Relaxed surfaces of TaN5Sc4 (R-3m)

Miller indices refer to the conventional cell with roughly a = 3.1 Å, c = 38.7 Å. A slab's termination, or an adsorbate's site, needn't be the most stable one. Unless it was free, the lattice is the bulk crystal's, which may come from another functional.

A (1 0 -1 10) slab (25 N, 20 Sc and 5 Ta atoms), relaxed in r2SCAN:
50
Lattice="3.1527 0 0 0 15.8069 0 0 0 23.9003" pbc="T T F"
N 0 12.606 7.446
Sc 1.576 1.604 7.494
N 0 3.187 7.466
Sc 1.576 4.778 7.498
N 0 6.42 7.476
Sc 1.576 7.947 7.536
N 0 9.677 7.515
N 0 15.791 7.502
Sc 1.576 14.237 7.559
Ta 1.576 11.158 7.756
Sc 0 0.022 9.684
N 1.576 1.573 9.666
Sc 0 3.182 9.684
N 1.576 4.768 9.661
Sc 0 6.346 9.707
N 1.576 7.952 9.692
Ta 0 12.657 9.741
Sc 0 9.484 9.795
N 1.576 11.099 9.783
N 1.576 14.213 9.754
Sc 1.576 1.578 11.928
N 0 3.154 11.91
Sc 1.576 4.757 11.919
N 0 15.745 11.926
N 0 6.331 11.95
Sc 1.576 7.905 11.981
N 0 9.508 11.99
Sc 1.576 11.085 11.972
N 0 12.725 11.975
Ta 1.576 14.235 11.95
N 1.576 1.564 14.118
Sc 0 3.178 14.105
N 1.576 14.256 14.147
Ta 0 0.006 14.16
N 1.576 4.711 14.208
Sc 0 6.317 14.193
N 1.576 7.895 14.239
Sc 0 9.481 14.217
N 1.576 11.09 14.235
Sc 0 12.641 14.217
Ta 1.576 1.504 16.145
Sc 1.576 14.232 16.341
N 0 2.986 16.385
Sc 1.576 4.716 16.364
N 0 6.243 16.425
Sc 1.576 7.885 16.402
N 0 9.475 16.434
Sc 1.576 11.059 16.406
N 0 12.679 16.398
N 0 0.057 16.454

A (1 0 -1 13) slab (30 N, 24 Sc and 6 Ta atoms), relaxed in r2SCAN with the first 22 atoms held:
60
Lattice="3.1527 0 0 -1.5764 17.5217 0 0 0 26.7432" pbc="T T F"
Sc 0 7.749 11.238
N 1.576 6.138 11.478
Ta 0 4.616 11.638
N 1.576 3.094 11.797
Sc 0 1.484 12.037
N 0 17.457 12.221
Sc 1.576 15.869 12.441
N 0 14.299 12.645
Sc 1.576 12.729 12.848
N 0 11.14 13.068
Sc 1.576 9.592 13.252
N 0 7.982 13.492
Ta 1.576 6.46 13.651
N 0 4.937 13.811
Sc 1.576 3.327 14.051
N 0 1.779 14.235
Sc 1.576 0.191 14.455
N 1.576 16.142 14.658
Sc 0 14.572 14.862
N 1.576 12.984 15.082
Sc 0 11.436 15.265
N 1.576 9.826 15.506
N 1.576 2.2 7.6
Ta 0 0.995 7.845
N 0 16.955 7.822
Sc 1.576 15.283 8.05
N 0 13.769 8.207
Sc 1.576 12.163 8.449
N 0 10.604 8.638
Sc 1.576 9.042 8.862
N 0 7.476 9.066
Sc 1.576 5.937 9.282
N 0 4.361 9.403
Ta 1.576 2.935 9.62
N 0 1.268 9.799
Sc 0 17.103 10.088
N 1.576 15.603 10.185
Sc 0 14.002 10.435
N 1.576 12.441 10.601
Sc 0 10.884 10.834
N 1.576 9.287 11.033
Ta 0 8.289 15.672
N 1.576 6.76 15.832
Sc 0 5.184 16.053
N 1.576 3.638 16.271
Sc 0 2.051 16.446
N 1.576 0.485 16.704
Sc 1.576 16.412 16.854
N 0 14.808 17.228
Sc 1.576 13.157 17.317
Ta 1.576 10.035 17.502
N 0 11.533 17.509
N 0 8.621 17.947
Sc 1.576 7.017 18.012
N 0 5.474 18.242
Sc 1.576 3.93 18.424
N 0 2.347 18.661
Sc 1.576 0.865 18.821
N 1.576 16.729 19.117
Sc 0 15.378 19.262

A (10-17) slab (25 N, 20 Sc and 5 Ta atoms), relaxed in r2SCAN with the first 18 atoms held:
50
Lattice="3.1527 0 0 -1.5764 14.4088 0 0 0 26.9253" pbc="T T F"
Sc 0 10.082 11.365
N 1.576 11.695 11.584
Ta 0 13.202 11.856
N 0 0.299 12.128
Sc 1.576 1.912 12.348
N 0 3.45 12.605
Sc 1.576 5.037 12.837
N 0 6.601 13.081
Sc 1.576 8.165 13.324
N 0 9.752 13.557
Sc 1.576 11.289 13.814
N 0 12.902 14.033
Ta 0 0 14.305
N 1.576 1.506 14.577
Sc 0 3.119 14.797
N 1.576 4.657 15.054
Sc 0 6.244 15.286
N 1.576 7.808 15.53
Sc 0 13.991 7.596
N 0 0.996 7.728
Sc 1.576 2.652 8.007
N 0 4.149 8.195
Sc 1.576 5.748 8.463
N 0 7.319 8.661
Sc 1.576 8.836 8.936
N 0 10.52 9.144
Ta 1.576 11.92 9.455
N 0 13.509 9.7
Sc 0 0.692 9.936
N 1.576 2.25 10.134
Sc 0 3.837 10.397
N 1.576 5.397 10.599
Sc 0 6.961 10.872
N 1.576 8.548 11.069
Sc 0 9.371 15.752
N 1.576 10.932 16.014
Sc 0 12.471 16.251
N 1.576 14.016 16.504
Ta 1.576 1.072 16.658
N 0 2.673 17.036
Sc 1.576 4.49 17.37
N 0 5.934 17.463
Sc 1.576 7.519 17.692
N 0 9.028 17.948
Sc 1.576 10.569 18.172
N 0 12.111 18.443
Sc 1.576 13.622 18.643
N 1.576 0.762 18.876
Ta 0 2.355 18.986
N 1.576 3.472 19.342

A (1 0 -1 16) slab (30 N, 24 Sc and 6 Ta atoms), relaxed in r2SCAN:
60
Lattice="3.1527 0 0 0 19.4698 0 0 0 26.1431" pbc="T T F"
Sc 0 15.206 7.5
N 1.576 13.883 7.771
Sc 0 12.258 8.235
N 0 2.426 8.454
N 1.576 10.807 8.54
Ta 1.576 1.223 8.803
Sc 0 9.253 8.938
N 0 19.166 8.938
Sc 1.576 17.587 9.246
N 1.576 7.746 9.264
N 0 15.968 9.47
Sc 0 6.25 9.658
N 1.576 4.703 10.046
Sc 1.576 14.412 9.998
Ta 0 3.304 10.343
N 0 12.849 10.304
N 1.576 1.69 10.734
Sc 1.576 11.317 10.719
N 0 9.754 11.057
Sc 0 0.032 11.171
Sc 1.576 8.248 11.436
N 1.576 18.007 11.402
N 0 6.698 11.733
Sc 0 16.449 11.799
N 1.576 14.911 12.141
Ta 1.576 5.285 12.248
N 0 3.703 12.474
Sc 0 13.384 12.5
Sc 1.576 2.125 12.912
N 1.576 11.786 12.875
Sc 0 10.267 13.231
N 0 0.606 13.268
Sc 1.576 18.478 13.643
N 1.576 8.689 13.669
Ta 0 7.108 13.895
N 0 16.952 14.002
Sc 1.576 15.413 14.344
N 1.576 5.695 14.41
Sc 0 4.145 14.707
N 0 13.855 14.741
Sc 1.576 12.36 14.972
N 1.576 2.638 15.086
Sc 0 1.075 15.424
N 0 10.702 15.409
Ta 1.576 9.089 15.8
N 1.576 19.013 15.839
N 0 7.69 16.097
Sc 0 17.451 16.145
Sc 1.576 6.142 16.485
N 1.576 15.894 16.673
N 0 4.647 16.879
Sc 0 14.275 16.897
Sc 1.576 3.14 17.205
N 1.576 12.696 17.205
Ta 0 11.169 17.34
N 0 1.586 17.603
N 1.576 9.966 17.689
Sc 1.576 0.135 17.908
N 0 17.979 18.372
Sc 1.576 16.657 18.643

A (10-17) slab (50 N, 40 Sc and 10 Ta atoms), relaxed in r2SCAN:
100
Lattice="6.3055 0 0 -1.5764 14.4088 0 0 0 27.1448" pbc="T T F"
Ta 0.011 0.429 7.735
N 4.853 1.647 7.79
N 1.47 1.659 7.787
Sc 3.154 3.111 8.011
Sc 0.011 3.313 8.064
N 1.592 4.701 8.217
N 4.73 4.698 8.234
Sc 3.156 6.243 8.483
Sc 0.011 6.292 8.498
N 1.581 7.793 8.707
N 4.737 7.8 8.699
Sc -0.003 9.341 8.96
Sc 3.163 9.331 8.954
N 1.579 10.921 9.168
N 4.731 10.901 9.2
Sc 0.032 12.397 9.401
Sc 3.127 12.393 9.398
N 4.728 14.115 9.556
N 1.579 14.051 9.699
Ta 1.749 1.206 9.923
Ta 4.563 1.221 9.935
N 3.176 2.838 10.126
N -0.011 2.723 10.222
Sc 1.591 4.327 10.426
Sc 4.726 4.351 10.404
N 0.002 5.889 10.647
N 3.168 5.891 10.639
Sc 1.587 7.452 10.896
Sc 4.727 7.454 10.894
N 0.008 9.014 11.113
N 3.152 9.011 11.113
Sc 1.578 10.554 11.372
Sc 4.73 10.575 11.363
N -0.007 12.161 11.565
N 3.158 12.163 11.564
Sc 4.731 13.728 11.811
Sc 1.573 13.649 11.873
N 1.554 0.895 12.091
N 4.731 0.906 12.061
Ta 3.13 2.36 12.219
Ta 0.039 2.481 12.425
N 4.747 3.886 12.645
N 1.604 3.965 12.612
Sc 0.004 5.569 12.846
Sc 3.153 5.514 12.87
N 1.582 7.074 13.108
N 4.735 7.082 13.102
Sc 0.009 8.665 13.336
Sc 3.148 8.659 13.337
N 1.577 10.223 13.567
N 4.728 10.222 13.578
Sc -0.009 11.78 13.809
Sc 3.157 11.786 13.808
N 1.57 13.363 14.042
N 4.723 13.371 14.037
Sc 1.572 0.467 14.299
Sc 4.729 0.522 14.275
N -0.028 2.071 14.533
N 3.135 2.15 14.5
Ta 1.537 3.555 14.72
Ta 4.751 3.676 14.926
N 0.023 5.141 15.054
N 3.151 5.13 15.084
Sc 1.575 6.717 15.334
Sc 4.732 6.796 15.272
N 0.007 8.284 15.58
N 3.147 8.282 15.581
Sc 1.575 9.87 15.782
Sc 4.727 9.89 15.773
N -0.008 11.431 16.032
N 3.154 11.434 16.032
Sc 4.719 12.993 16.248
Sc 1.578 12.991 16.251
N 1.574 0.147 16.498
N 4.714 0.145 16.506
Sc -0.014 1.709 16.718
Sc 3.156 1.685 16.741
N 1.587 3.313 16.922
N 4.706 3.198 17.019
Ta -0.173 4.83 17.222
Ta 3.319 4.815 17.21
N 4.727 6.394 17.446
N 1.578 6.33 17.589
Sc -0.032 8.048 17.744
Sc 3.179 8.052 17.747
N 1.575 9.544 17.945
N 4.726 9.524 17.977
Sc 0.003 11.104 18.185
Sc 3.143 11.114 18.191
N 1.568 12.645 18.446
N 4.725 12.652 18.438
Sc -0.011 14.152 18.647
Sc 3.149 14.202 18.662
N -0.015 1.335 18.928
N 3.152 1.338 18.911
Sc 1.566 2.723 19.081
Sc 4.728 2.925 19.134
N 0.106 4.377 19.358
N 3.029 4.389 19.355
Ta 1.566 5.607 19.41
